Relaxed crystal structures

CoGa2O4 (Fd-3m), relaxed in HSE06:
{"group": "Fd-3m", "origin": 2, "cell": {"a": 8.348}, "sites": [["Co", "8a", 0.125, 0.125, 0.125], ["Ga", "16d", 0.5, 0.5, 0.5], ["O", "32e", 0.2621, 0.2621, 0.2621]]}

MgCr2O4 (Fd-3m), relaxed in HSE06:
{"group": "Fd-3m", "origin": 2, "cell": {"a": 8.323}, "sites": [["Mg", "8a", 0.125, 0.125, 0.125], ["Cr", "16d", 0.5, 0.5, 0.5], ["O", "32e", 0.2614, 0.2614, 0.2614]]}

ZnCr2O4 (Fd-3m), relaxed in HSE06:
{"group": "Fd-3m", "origin": 2, "cell": {"a": 8.32}, "sites": [["Zn", "8a", 0.125, 0.125, 0.125], ["Cr", "16d", 0.5, 0.5, 0.5], ["O", "32e", 0.2618, 0.2618, 0.2618]]}
